Relaxed surfaces of Ba3YRu2O9 (P63/mmc)

Miller indices refer to the conventional cell with roughly a = 6.0 Å, c = 14.6 Å. A slab's termination, or an adsorbate's site, needn't be the most stable one. Unless it was free, the lattice is the bulk crystal's, which may come from another functional.

A (0001) slab (12 Ba, 36 O, 8 Ru and 4 Y atoms), relaxed in r2SCAN:
60
Lattice="5.9108 0 0 0 10.2378 0 0 0 30.2626" pbc="T T F"
Y 0 10.175 8.045
O 1.558 0.85 8.94
O 4.353 0.85 8.94
O 0 8.436 9.079
O 2.955 3.302 9.209
O 1.415 6.023 9.336
O 4.496 6.023 9.336
Ba 0 3.594 9.477
Ba 2.955 8.312 9.632
Ru 2.955 1.715 10.085
Ru 0 6.787 10.25
O 1.585 2.44 11.442
O 4.325 2.44 11.442
Ba 2.955 5.074 11.418
O 2.955 0.111 11.454
O 0 5.235 11.568
O 1.371 7.679 11.602
O 4.539 7.679 11.602
Ba 0 10.219 11.589
Ru 2.955 1.681 12.735
Ru 0 6.843 12.838
Ba 0 3.426 13.727
O 1.547 0.913 13.8
O 4.363 0.913 13.8
O 2.955 3.294 13.821
Ba 2.955 8.507 13.779
O 1.383 5.992 13.891
O 4.528 5.992 13.891
O 0 8.442 13.906
Y 2.955 5.092 15.102
Y 0 0.026 15.161
O 0 1.824 16.442
O 2.955 6.914 16.356
O 1.573 9.364 16.372
O 4.338 9.364 16.372
Ba 2.955 1.692 16.537
O 1.408 4.205 16.462
O 4.503 4.205 16.462
Ba 0 6.849 16.485
Ru 2.955 8.513 17.425
Ru 0 3.437 17.528
Ba 2.955 5.137 18.675
O 1.584 7.677 18.66
O 4.327 7.677 18.66
O 2.955 10.121 18.695
Ba 0 0.044 18.846
O 1.37 2.678 18.82
O 4.541 2.678 18.82
O 0 5.007 18.808
Ru 2.955 8.569 20.013
Ru 0 3.404 20.177
Ba 0 7.043 20.631
Ba 2.955 1.524 20.786
O 1.541 9.333 20.926
O 4.37 9.333 20.926
O 0 1.817 21.053
O 2.955 6.92 21.184
O 1.398 4.269 21.322
O 4.513 4.269 21.322
Y 2.955 5.181 22.218

A (0001) slab with H added as an adsorbate (12 Ba, 1 H, 36 O, 8 Ru and 4 Y atoms, net moment 1 μB), relaxed in r2SCAN with the first 49 atoms held:
61
Lattice="5.9108 0 0 0 10.2378 0 0 0 30.2626" pbc="T T F"
Y 0 10.175 6.795
O 1.558 0.85 7.69
O 4.353 0.85 7.69
O 0 8.436 7.829
O 2.955 3.302 7.959
O 1.415 6.023 8.086
O 4.496 6.023 8.086
Ba 0 3.594 8.227
Ba 2.955 8.312 8.382
Ru 2.955 1.715 8.835
Ru 0 6.787 9
O 2.955 0.111 10.204
O 1.585 2.44 10.192
O 4.325 2.44 10.192
Ba 2.955 5.074 10.168
O 0 5.235 10.318
Ba 0 10.219 10.339
O 1.371 7.679 10.352
O 4.539 7.679 10.352
Ru 2.955 1.681 11.485
Ru 0 6.843 11.588
Ba 0 3.426 12.477
Ba 2.955 8.507 12.529
O 1.547 0.913 12.55
O 4.363 0.913 12.55
O 2.955 3.294 12.571
O 1.383 5.992 12.641
O 4.528 5.992 12.641
O 0 8.442 12.656
Y 0 0.026 13.911
Y 2.955 5.092 13.852
O 2.955 6.914 15.106
O 1.573 9.364 15.122
O 4.338 9.364 15.122
O 0 1.824 15.192
O 1.408 4.205 15.212
O 4.503 4.205 15.212
Ba 0 6.849 15.235
Ba 2.955 1.692 15.287
Ru 2.955 8.513 16.175
Ru 0 3.437 16.278
Ba 2.955 5.137 17.425
O 1.584 7.677 17.41
O 4.327 7.677 17.41
O 2.955 10.121 17.445
Ba 0 0.044 17.596
O 1.37 2.678 17.57
O 4.541 2.678 17.57
O 0 5.007 17.558
Ru 2.889 8.512 18.76
Ru 5.903 3.395 18.923
Ba 0.006 6.926 19.36
Ba 2.901 1.593 19.494
O 1.556 9.325 19.727
O 0.009 1.8 19.792
O 4.376 9.397 19.824
O 4.493 4.254 20.045
O 2.978 6.891 19.965
O 1.389 4.276 20.053
H 4.313 9.179 20.76
Y 2.951 5.151 21.011

A (0001) slab with H added as an adsorbate (12 Ba, 1 H, 36 O, 8 Ru and 4 Y atoms, net moment 1 μB), relaxed in r2SCAN with the first 49 atoms held:
61
Lattice="5.9108 0 0 0 10.2378 0 0 0 30.2626" pbc="T T F"
Y 0 10.175 6.795
O 1.558 0.85 7.69
O 4.353 0.85 7.69
O 0 8.436 7.829
O 2.955 3.302 7.959
O 1.415 6.023 8.086
O 4.496 6.023 8.086
Ba 0 3.594 8.227
Ba 2.955 8.312 8.382
Ru 2.955 1.715 8.835
Ru 0 6.787 9
O 2.955 0.111 10.204
O 1.585 2.44 10.192
O 4.325 2.44 10.192
Ba 2.955 5.074 10.168
O 0 5.235 10.318
Ba 0 10.219 10.339
O 1.371 7.679 10.352
O 4.539 7.679 10.352
Ru 2.955 1.681 11.485
Ru 0 6.843 11.588
Ba 0 3.426 12.477
Ba 2.955 8.507 12.529
O 1.547 0.913 12.55
O 4.363 0.913 12.55
O 2.955 3.294 12.571
O 1.383 5.992 12.641
O 4.528 5.992 12.641
O 0 8.442 12.656
Y 0 0.026 13.911
Y 2.955 5.092 13.852
O 2.955 6.914 15.106
O 1.573 9.364 15.122
O 4.338 9.364 15.122
O 0 1.824 15.192
O 1.408 4.205 15.212
O 4.503 4.205 15.212
Ba 0 6.849 15.235
Ba 2.955 1.692 15.287
Ru 2.955 8.513 16.175
Ru 0 3.437 16.278
Ba 2.955 5.137 17.425
O 1.584 7.677 17.41
O 4.327 7.677 17.41
O 2.955 10.121 17.445
Ba 0 0.044 17.596
O 1.37 2.678 17.57
O 4.541 2.678 17.57
O 0 5.007 17.558
Ru 3.008 8.519 18.764
Ru 0.033 3.36 18.928
Ba 0.001 6.955 19.379
Ba 3.093 1.604 19.483
O 4.344 9.352 19.726
O 0.131 1.726 19.779
O 3.03 6.831 19.901
O 1.443 9.143 19.98
O 4.524 4.146 20.12
O 1.424 4.231 20.068
H 1.032 10.006 20.14
Y 2.981 5.134 20.982
